Relaxed point defects in La2Ti3O9 (C2/m)

Each is one defect in a periodic cell, named by the atoms that it adds and removes. Nearby atoms may have rearranged, and its site needn't be the most stable one. Unless it was free, the lattice is the bulk crystal's, which may come from another functional.

La in place of one O atom (La13O53Ti18, charge +5), loosely relaxed in r2SCAN:
84
Lattice="-5.4667 0 7.8039 -8.2038 8.1947 -0.0012 -8.2038 -8.1947 -0.0012" pbc="T T T"
O -10.703 -2.902 0.012
O -5.614 -2.663 0.031
O -13.792 -0.079 0.005
O -8.112 -0.052 0.004
O -2.369 0.316 0.043
O -5.603 2.699 0.01
O -10.798 2.753 0.052
La -8.299 2.778 0.079
Ti -8.086 -5.41 1.897
O -12.367 -4.038 1.946
O -6.983 -4.002 1.905
Ti -11.008 -2.679 1.933
Ti -5.417 -2.717 1.88
Ti -2.826 -0.128 1.886
Ti -13.62 -0.03 1.889
Ti -8.191 -0.002 1.94
O -15.343 1.117 1.906
O -3.883 1.495 1.906
Ti -11.055 2.737 1.901
Ti -5.465 2.733 1.911
Ti -8.199 5.47 1.925
O -9.335 7.097 1.931
O -9.775 -4.566 1.973
O -9.351 -1.647 1.962
O -9.466 1.421 1.984
O -9.578 4.133 2.027
O -14.926 -1.479 2.107
O -6.78 -1.374 2.125
O -6.962 3.945 2.058
O -4.028 -1.418 2.247
O -12.2 -1.287 2.198
O -6.801 1.325 2.177
O -12.364 1.392 2.199
O -12.348 4.076 2.233
O -10.661 -7.917 3.68
O -16.368 2.592 3.809
O -13.529 -5.428 3.891
O -10.86 -2.816 3.853
O -5.62 -2.814 3.902
La -13.674 -2.742 3.896
O -8.341 -0.072 3.916
La -5.507 -0.005 3.923
O -13.791 0.055 3.901
O -10.773 2.697 3.921
La -8.23 2.728 3.928
O -8.227 5.436 3.916
La -10.952 -5.432 4.012
La -8.188 -2.695 4.004
La -16.335 -0.024 3.996
La -10.939 0.015 3.994
La -13.687 2.718 3.965
La -10.911 5.358 3.996
O -17.769 -1.371 5.634
O -12.315 -1.432 5.642
O -6.845 1.356 5.586
O -12.276 6.844 5.56
O -12.347 -6.947 5.748
O -9.538 -4.102 5.664
O -17.755 1.364 5.743
O -12.302 1.373 5.663
O -12.32 4.035 5.658
O -15.025 -4.132 5.779
O -14.959 -1.444 5.792
O -9.546 -1.375 5.766
O -6.755 -1.293 5.782
O -14.982 4.021 5.792
Ti -13.63 -5.476 5.902
O -12.336 -4.077 5.862
Ti -13.668 0.033 5.927
O -14.958 1.425 5.852
O -9.5 1.401 5.88
O -9.514 4.051 5.865
Ti -13.662 5.437 5.888
Ti -16.456 -2.672 5.971
Ti -10.848 -2.732 6.019
Ti -19.035 0.012 6.021
Ti -8.239 -0.027 5.991
Ti -10.952 2.708 5.961
Ti -16.485 2.729 6.058
La -13.558 8.08 7.746
O -13.954 -5.715 7.795
La -13.633 -2.579 7.763
La -8.309 2.799 7.796
O -13.595 5.439 7.781

La in place of one Ti atom (La13O54Ti17, charge -1), loosely relaxed in r2SCAN:
84
Lattice="-5.4667 0 7.8039 -8.2038 8.1947 -0.0012 -8.2038 -8.1947 -0.0012" pbc="T T T"
La -8.198 -2.676 -0.002
O -5.681 -2.684 0.003
O -8.269 0.009 0.018
O -5.64 2.644 0.005
O -10.789 -2.461 0.073
O -10.745 2.455 0.073
La -13.352 0 1.427
Ti -8.162 -5.495 1.826
O -9.415 -4.022 1.83
Ti -5.448 -2.749 1.831
Ti -5.452 2.768 1.834
O -9.358 3.952 1.847
Ti -8.172 5.501 1.831
O -9.536 -6.864 1.922
O -6.844 -4.08 1.946
Ti -10.93 -2.828 1.896
Ti -8.273 0.011 1.91
Ti -2.905 0.007 1.867
Ti -10.93 2.824 1.889
O -6.795 4.128 1.915
O -9.577 6.812 1.939
O -6.89 -1.415 2.048
O -6.938 1.458 2.03
O -12.222 -4.196 2.116
O -12.209 4.205 2.052
O -15.125 -1.367 2.242
O -9.501 -1.416 2.184
O -4.162 -1.343 2.262
O -15.092 1.401 2.26
O -9.561 1.355 2.258
O -4.16 1.355 2.261
O -12.148 -1.568 2.491
O -12.159 1.577 2.49
O -18.874 0.012 3.782
La -5.623 0.013 3.831
La -10.886 -5.483 3.869
O -8.325 -5.325 3.936
O -5.671 -2.932 3.897
La -8.206 -2.77 3.923
La -13.737 -2.741 3.915
La -16.362 0.011 3.905
O -8.083 -0.013 3.945
La -13.714 2.744 3.918
La -8.221 2.773 3.913
O -5.725 2.899 3.903
O -8.298 5.307 3.931
La -10.896 5.503 3.855
O -10.668 -3.046 3.953
O -13.61 -0.014 3.971
La -10.953 -0.008 3.993
O -10.72 3.094 3.958
O -12.354 -6.814 5.281
O -12.36 6.813 5.278
O -9.609 -1.353 5.628
O -9.592 1.367 5.588
O -12.259 -4.128 5.72
O -12.362 -1.488 5.725
O -17.837 -1.381 5.74
O -15.046 -1.375 5.669
Ti -19.21 0.012 5.717
O -15.023 1.396 5.654
O -12.333 1.455 5.708
O -6.801 -1.33 5.82
Ti -13.665 0.004 5.812
O -6.793 1.319 5.845
O -17.826 1.367 5.777
O -12.288 4.096 5.81
Ti -13.671 -5.455 5.865
Ti -8.346 0.001 5.931
O -14.911 3.968 5.948
Ti -13.666 5.467 5.864
O -9.444 -4.054 6.002
O -14.881 -3.943 5.97
Ti -10.853 -2.821 5.96
Ti -16.5 -2.675 6.045
Ti -16.493 2.689 6.048
Ti -10.839 2.821 5.959
O -9.435 4.048 5.995
O -19.952 -0.016 7.36
O -13.487 -5.644 7.749
O -8.26 0.001 7.802
La -5.807 0.002 7.797
La -13.627 2.716 7.766
O -13.523 5.646 7.753

Ti in place of one O atom (La12O53Ti19, charge +2), loosely relaxed in r2SCAN:
84
Lattice="-5.4667 0 7.8039 -8.2038 8.1947 -0.0012 -8.2038 -8.1947 -0.0012" pbc="T T T"
La -8.207 -2.783 -0.002
O -5.588 -2.553 0.038
La -16.402 -0.003 0.007
O -5.576 2.543 0.041
La -8.198 2.762 0
O -8.208 5.712 -0.002
O -14.013 0.009 0.13
Ti -2.926 -0.01 1.585
Ti -11.031 -2.706 1.792
Ti -11.026 2.698 1.795
Ti -8.227 -5.473 1.931
O -9.549 -4.05 1.922
O -6.915 -4.037 1.866
Ti -5.44 -2.755 1.866
Ti -8.257 -0.005 1.875
Ti -5.434 2.739 1.872
O -6.909 4.036 1.866
O -9.55 4.051 1.929
Ti -8.218 5.456 1.925
Ti -13.621 -0.002 1.951
O -12.315 -4.098 2.068
O -12.326 -1.368 2.137
O -9.541 -1.411 2.072
O -6.896 -1.418 2.112
O -15.123 -1.326 2.129
O -15.113 1.331 2.147
O -12.32 1.357 2.14
O -9.536 1.413 2.075
O -6.891 1.413 2.102
O -12.319 4.091 2.061
O -9.691 -6.942 2.378
O -4.065 -1.302 2.437
O -4.053 1.294 2.449
O -9.706 6.945 2.395
La -5.695 -0.003 3.841
O -13.769 -5.27 3.914
O -8.116 -5.261 3.885
La -10.934 -5.217 3.899
O -10.932 -2.753 3.901
La -13.653 -2.729 3.906
La -8.218 -2.732 3.896
O -13.636 -0.011 3.914
La -10.939 -0.003 3.901
O -8.24 0.003 3.885
Ti -2.737 0.003 3.898
La -13.659 2.721 3.904
O -10.941 2.75 3.901
La -8.218 2.724 3.899
La -10.939 5.213 3.9
O -13.759 5.255 3.916
O -8.105 5.27 3.883
La -16.173 -0.005 3.962
O -12.178 -6.94 5.413
O -17.815 -1.301 5.36
O -17.819 1.291 5.35
O -12.175 6.942 5.407
O -6.763 -1.338 5.647
O -9.558 -4.099 5.739
O -14.98 -1.42 5.702
O -12.334 -1.413 5.727
O -9.552 -1.364 5.664
O -6.76 1.326 5.661
O -14.981 1.413 5.69
O -12.337 1.41 5.728
O -9.553 1.359 5.664
O -9.557 4.092 5.731
Ti -13.643 -5.478 5.873
O -12.326 -4.053 5.866
O -14.963 -4.042 5.931
Ti -16.434 -2.752 5.933
Ti -13.618 -0.003 5.924
Ti -8.249 -0.003 5.852
Ti -16.435 2.747 5.933
O -14.96 4.032 5.938
O -12.325 4.049 5.882
Ti -13.652 5.466 5.874
Ti -10.847 -2.703 6.006
Ti -10.844 2.702 6.009
Ti -18.95 -0.004 6.215
O -7.854 -0.01 7.672
O -13.667 -5.71 7.801
O -16.293 -2.553 7.762
O -13.669 0.005 7.801
O -16.291 2.542 7.761

Ti in place of one O atom (La12O53Ti19, charge +4), loosely relaxed in r2SCAN:
84
Lattice="-5.4667 0 7.8039 -8.2038 8.1947 -0.0012 -8.2038 -8.1947 -0.0012" pbc="T T T"
O -10.685 -3.357 0.001
O -5.657 -2.724 0.01
O -13.763 -0.095 0.011
O -8.073 0.028 0.001
O -2.291 0.575 0.022
O -5.762 2.709 0.012
O -10.81 2.772 0.036
La -8.291 2.715 0.069
Ti -10.499 -5.559 0.619
O -3.627 1.775 1.741
O -9.403 -1.62 1.808
Ti -10.984 -2.711 1.905
Ti -5.427 -2.729 1.869
Ti -13.59 -0.057 1.876
Ti -2.772 -0.07 1.871
Ti -8.148 -0.009 1.922
O -15.296 1.153 1.873
Ti -11.05 2.728 1.908
Ti -5.419 2.792 1.868
Ti -8.195 5.441 1.943
O -9.394 7.12 1.916
Ti -8.117 -5.495 1.972
O -7.026 -3.978 1.962
O -14.969 -1.453 2.033
O -4.097 -1.298 2.049
O -9.477 1.433 1.974
O -9.588 4.136 2.041
O -9.807 -4.421 2.086
O -12.474 -3.92 2.069
O -6.824 -1.373 2.118
O -6.949 3.966 2.135
O -12.18 -1.26 2.156
O -6.779 1.329 2.165
O -12.393 1.403 2.203
O -12.347 4.108 2.209
O -10.894 -7.974 3.735
O -13.422 -5.611 3.837
O -10.797 -2.7 3.846
O -16.412 2.522 3.83
La -13.677 -2.71 3.894
O -5.552 -2.715 3.894
O -16.474 -2.635 3.881
O -8.387 -0.125 3.897
O -13.849 -0.021 3.908
La -5.484 -0.042 3.933
O -10.844 2.699 3.885
La -8.271 2.699 3.911
La -8.19 -2.67 3.994
La -16.352 -0.062 4.026
La -10.923 0.022 3.982
La -13.665 2.712 3.97
La -10.943 5.363 3.996
La -10.952 -5.443 4.063
O -15.042 -4.112 5.482
O -6.869 1.365 5.481
O -12.319 1.371 5.627
O -12.282 6.836 5.634
O -9.56 -4.108 5.655
O -17.747 -1.388 5.69
O -12.314 -1.42 5.656
O -17.777 1.351 5.72
O -12.362 4.018 5.662
O -15.035 4.055 5.703
O -9.605 4.086 5.694
Ti -13.661 -5.496 5.827
O -12.367 -4.074 5.766
O -6.756 -1.254 5.827
O -9.565 1.377 5.789
O -12.397 -6.94 5.881
O -14.986 -1.477 5.924
O -9.518 -1.361 5.86
Ti -13.659 0.004 5.948
O -14.962 1.432 5.853
Ti -13.675 5.419 5.902
Ti -16.444 -2.819 6.001
Ti -10.829 -2.691 6.008
Ti -19.028 -0.047 6.022
Ti -8.228 0.054 6.015
Ti -16.493 2.719 6.048
Ti -10.905 2.702 6.009
O -14.073 -5.446 7.745
La -13.615 -2.695 7.784
O -13.628 5.421 7.784
La -13.533 8.054 7.78

Ti in place of one O atom (La12O53Ti19, charge +6), loosely relaxed in r2SCAN:
84
Lattice="-5.4667 0 7.8039 -8.2038 8.1947 -0.0012 -8.2038 -8.1947 -0.0012" pbc="T T T"
O -8.264 -5.432 0.009
O -10.681 -2.801 0.026
La -8.169 -2.802 0.019
O -8.217 -0.058 0.019
O -10.739 2.768 0.006
O -14.609 -1.462 1.078
Ti -5.377 -2.712 1.775
Ti -2.835 0.054 1.785
O -15.175 1.126 1.85
Ti -11.047 2.691 1.809
Ti -5.424 2.82 1.829
O -9.318 7.006 1.849
Ti -8.229 -5.445 1.902
Ti -10.982 -2.707 1.857
Ti -8.223 -0.011 1.916
O -6.853 1.509 1.877
Ti -8.258 5.431 1.921
Ti -13.609 -0.02 1.973
O -12.376 1.371 2.01
O -12.269 -4.074 2.131
O -6.823 -4.085 2.075
O -9.457 -4.01 2.084
O -6.869 -1.393 2.101
O -4.057 -1.356 2.123
O -9.532 1.469 2.073
O -12.293 4.119 2.12
O -9.514 4.119 2.137
O -9.626 -6.809 2.208
O -9.521 -1.365 2.177
O -12.224 -1.331 2.187
O -4.119 1.371 2.169
O -6.812 4.169 2.321
La -10.946 -5.366 3.838
O -13.865 -0.072 3.783
La -5.562 0.038 3.771
La -10.939 5.383 3.778
O -13.611 -5.515 3.929
O -10.923 -2.835 3.927
La -8.229 -2.746 3.884
O -16.422 -2.363 3.892
La -10.895 -0.006 3.904
La -16.416 0.102 3.904
O -8.11 0.144 3.898
O -16.325 2.69 3.902
O -11.098 2.704 3.941
La -8.146 2.704 3.93
La -13.706 2.769 3.852
La -13.609 -2.76 3.97
O -5.427 -2.648 3.965
O -10.867 7.892 4.045
O -9.473 4.084 5.477
O -12.299 -1.279 5.613
O -9.55 -1.344 5.583
O -15.031 -4.062 5.684
O -9.567 -4.146 5.694
O -14.996 1.377 5.732
O -9.62 1.388 5.73
O -14.917 3.973 5.744
O -12.411 -3.966 5.817
O -15 -1.416 5.826
O -6.86 -1.33 5.809
Ti -19.12 -0.011 5.815
O -17.706 1.209 5.755
O -6.755 1.31 5.777
O -12.073 4.466 5.771
Ti -13.85 5.48 5.831
O -12.261 -6.895 5.868
Ti -13.651 -5.48 5.891
Ti -10.846 -2.72 5.932
O -12.433 1.615 5.902
Ti -10.889 2.749 5.882
Ti -16.416 -2.809 5.996
Ti -13.723 -0.04 5.983
Ti -8.304 0.037 5.955
Ti -16.488 2.687 5.973
O -12.447 6.936 6.282
O -18.259 -1.713 6.465
Ti -11.472 5.526 7.368
O -11.125 -2.649 7.783
O -8.095 0.107 7.802
La -5.598 0.107 7.792
La -13.734 2.641 7.793
O -11.128 3.464 7.8
O -13.475 5.124 7.801

Ti in place of one O atom (La12O53Ti19, charge +3, atomic moments summing to 0.9 μB), loosely relaxed in r2SCAN:
84
Lattice="-5.4667 0 7.8039 -8.2038 8.1947 -0.0012 -8.2038 -8.1947 -0.0012" pbc="T T T"
La -8.207 -2.786 0
O -5.59 -2.561 0.04
La -16.403 -0.005 0.01
O -8.203 0.007 -0.002
O -5.577 2.551 0.041
O -14.008 0.013 0.136
Ti -2.927 -0.011 1.577
Ti -11.032 -2.709 1.787
Ti -11.027 2.702 1.787
Ti -8.225 -5.478 1.928
O -9.545 -4.05 1.925
O -6.918 -4.034 1.87
Ti -5.44 -2.76 1.867
Ti -13.611 -0.002 1.947
Ti -8.261 -0.006 1.872
Ti -5.432 2.742 1.869
O -6.914 4.031 1.864
O -9.549 4.054 1.931
Ti -8.208 5.454 1.922
O -12.312 -4.105 2.06
O -12.327 -1.373 2.133
O -9.541 -1.414 2.062
O -6.893 -1.415 2.109
O -15.131 -1.322 2.126
O -12.319 1.361 2.132
O -9.531 1.42 2.066
O -6.886 1.411 2.102
O -12.314 4.097 2.053
O -15.118 1.331 2.15
O -9.693 -6.938 2.368
O -4.07 -1.296 2.436
O -4.057 1.291 2.445
O -9.715 6.948 2.391
La -5.715 -0.002 3.838
O -13.763 -5.266 3.914
O -8.121 -5.257 3.886
La -10.936 -5.209 3.902
O -10.931 -2.755 3.9
La -13.648 -2.734 3.917
La -8.219 -2.727 3.887
O -13.627 -0.008 3.915
La -10.934 -0.003 3.901
O -8.251 0.002 3.884
Ti -2.734 0.003 3.9
La -13.654 2.727 3.911
La -8.216 2.718 3.891
O -10.94 2.75 3.9
La -10.941 5.206 3.897
O -13.756 5.256 3.915
O -8.109 5.265 3.883
La -16.169 -0.011 3.966
O -12.175 -6.939 5.422
O -17.811 -1.302 5.367
O -17.817 1.288 5.352
O -12.172 6.945 5.417
O -9.562 -4.105 5.747
O -14.983 -1.417 5.698
O -12.335 -1.416 5.732
O -9.551 -1.369 5.673
O -6.755 -1.336 5.651
O -6.752 1.325 5.667
O -14.987 1.408 5.688
O -12.341 1.416 5.735
O -9.552 1.363 5.67
O -9.558 4.096 5.736
Ti -13.648 -5.48 5.876
O -12.328 -4.053 5.867
O -14.959 -4.037 5.931
Ti -16.434 -2.759 5.935
Ti -13.614 -0.004 5.929
Ti -8.26 -0.003 5.854
Ti -16.436 2.749 5.934
O -14.958 4.027 5.934
O -12.326 4.052 5.879
Ti -13.658 5.465 5.876
Ti -10.845 -2.707 6.015
Ti -10.844 2.705 6.013
Ti -18.948 -0.006 6.222
O -7.858 -0.013 7.664
O -13.666 -5.702 7.801
O -16.292 -2.561 7.761
O -16.289 2.55 7.76
La -13.665 2.759 7.799
O -13.675 5.705 7.801

Ti in place of one O atom (La12O53Ti19, charge +5, atomic moments summing to 0.9 μB), loosely relaxed in r2SCAN:
84
Lattice="-5.4667 0 7.8039 -8.2038 8.1947 -0.0012 -8.2038 -8.1947 -0.0012" pbc="T T T"
O -10.693 -3.36 0.005
O -5.665 -2.718 0.019
O -13.753 -0.087 0.017
O -8.084 -0.001 0.004
O -2.27 0.549 0.03
O -5.749 2.725 0.019
O -10.799 2.773 0.041
La -8.291 2.722 0.079
Ti -10.638 -5.48 0.478
O -3.643 1.759 1.69
O -9.389 -1.661 1.819
Ti -2.799 -0.079 1.845
Ti -8.078 -5.431 1.943
Ti -10.993 -2.695 1.924
Ti -5.404 -2.71 1.871
Ti -13.599 -0.049 1.886
Ti -8.146 -0.003 1.934
O -15.348 1.151 1.858
Ti -11.052 2.726 1.908
Ti -5.424 2.795 1.875
Ti -8.204 5.445 1.946
O -9.389 7.14 1.919
O -9.833 -4.57 2.028
O -6.982 -4.019 1.969
O -14.968 -1.449 2.037
O -9.479 1.421 1.975
O -12.459 -3.938 2.074
O -6.825 -1.398 2.121
O -4.089 -1.311 2.061
O -6.949 3.964 2.137
O -9.589 4.141 2.053
O -12.178 -1.265 2.161
O -6.776 1.315 2.156
O -12.401 1.409 2.197
O -12.342 4.112 2.209
O -10.862 -7.918 3.683
O -13.429 -5.621 3.844
O -10.776 -2.746 3.832
O -16.416 2.556 3.802
La -13.693 -2.715 3.895
O -5.539 -2.722 3.894
O -16.455 -2.635 3.893
O -8.394 -0.119 3.899
O -13.849 -0.009 3.905
La -5.487 -0.034 3.948
O -10.846 2.682 3.892
La -8.271 2.705 3.915
La -8.177 -2.648 4.029
La -16.353 -0.049 4.028
La -10.93 0.028 4.005
La -13.654 2.715 3.978
La -10.935 5.359 4.003
La -10.957 -5.425 4.065
O -15.041 -4.124 5.512
O -6.865 1.353 5.485
O -12.318 -1.43 5.643
O -12.274 6.849 5.628
O -9.555 -4.1 5.676
O -17.752 -1.384 5.677
O -17.768 1.359 5.713
O -12.316 1.373 5.651
O -12.353 4.021 5.666
O -15.025 4.058 5.706
O -9.6 4.089 5.699
Ti -13.66 -5.493 5.836
O -12.374 -4.079 5.785
O -6.761 -1.266 5.821
O -14.961 1.434 5.839
O -9.542 1.393 5.824
O -12.391 -6.937 5.886
O -14.985 -1.477 5.923
O -9.526 -1.355 5.853
Ti -13.658 0.017 5.946
Ti -13.664 5.416 5.907
Ti -16.451 -2.802 5.992
Ti -10.826 -2.691 6.022
Ti -19.019 -0.026 6.035
Ti -8.221 0.056 6.031
Ti -10.901 2.706 6.017
Ti -16.489 2.725 6.058
O -14.127 -5.526 7.769
La -13.622 -2.635 7.762
O -13.621 5.419 7.789
La -13.521 8.033 7.765

Ti in place of one La atom (La11O54Ti19, charge +1), relaxed in r2SCAN:
84
Lattice="-5.4667 0 7.8039 -8.2038 8.1947 -0.0012 -8.2038 -8.1947 -0.0012" pbc="T T T"
O -8.425 -5.464 0.001
O -5.558 -2.673 0.001
O -13.765 -0.07 -0.001
O -8.133 0.056 0.008
O -8.128 5.42 0.008
Ti -5.562 2.731 1.682
Ti -10.932 -2.664 1.808
Ti -5.399 -2.684 1.816
Ti -2.728 -0.071 1.812
Ti -13.6 -0.046 1.813
Ti -11.068 2.733 1.82
Ti -8.233 -5.462 1.91
O -12.252 -4.17 1.868
O -7.08 -3.958 1.901
Ti -8.181 0.03 1.933
O -15.28 1.228 1.906
O -9.516 1.413 1.94
O -4.049 1.439 1.862
O -9.501 4.036 1.923
Ti -8.176 5.431 1.934
O -9.408 -1.547 1.983
O -12.251 -1.35 2.05
O -9.411 7.005 1.989
O -15.012 -1.398 2.055
O -4.047 -1.382 2.055
O -6.803 -1.329 2.052
O -12.346 1.373 2.197
O -12.344 4.093 2.195
O -6.782 1.418 2.289
O -6.772 4.053 2.292
O -9.777 -6.711 2.37
O -9.781 -4.217 2.375
Ti -11.243 -5.466 2.867
O -12.814 -5.468 3.947
O -5.607 -2.75 3.88
La -13.582 -2.736 3.918
La -8.185 -2.731 3.943
O -11.071 -2.584 3.919
La -16.383 0 3.944
O -13.802 0.006 3.88
O -8.362 -0.043 3.872
La -5.387 0.006 3.92
O -16.123 2.735 3.901
La -13.692 2.733 3.897
O -10.792 2.743 3.889
O -8.369 5.49 3.871
O -11.076 8.064 3.915
La -10.939 -0.004 3.978
La -8.281 2.736 3.955
La -10.94 5.468 3.983
O -15.004 -4.135 5.44
O -6.803 1.408 5.436
O -9.559 -4.057 5.591
O -17.762 1.325 5.597
O -12.343 1.41 5.579
O -12.349 4.05 5.586
O -14.943 -1.475 5.735
O -17.719 -1.371 5.723
O -9.514 -1.359 5.735
O -6.735 -1.253 5.737
O -12.307 -1.316 5.771
O -9.589 1.364 5.771
O -9.591 4.101 5.786
O -12.306 6.776 5.753
Ti -13.575 -5.463 5.94
Ti -10.849 -2.75 5.909
Ti -19.056 0.019 5.904
Ti -13.667 0.025 5.88
O -14.998 1.417 5.852
Ti -16.585 2.732 5.874
Ti -10.903 2.734 5.898
O -15.002 4.051 5.863
Ti -13.672 5.441 5.882
O -12.478 -7.037 6.007
O -12.475 -3.891 6.002
Ti -16.429 -2.76 5.961
Ti -8.226 0.03 5.964
La -13.954 2.732 7.727
O -16.059 -2.86 7.789
La -13.544 -2.602 7.769
O -7.855 0.129 7.791
O -16.421 2.729 7.78
O -11.413 2.729 7.754
La -13.545 8.061 7.769
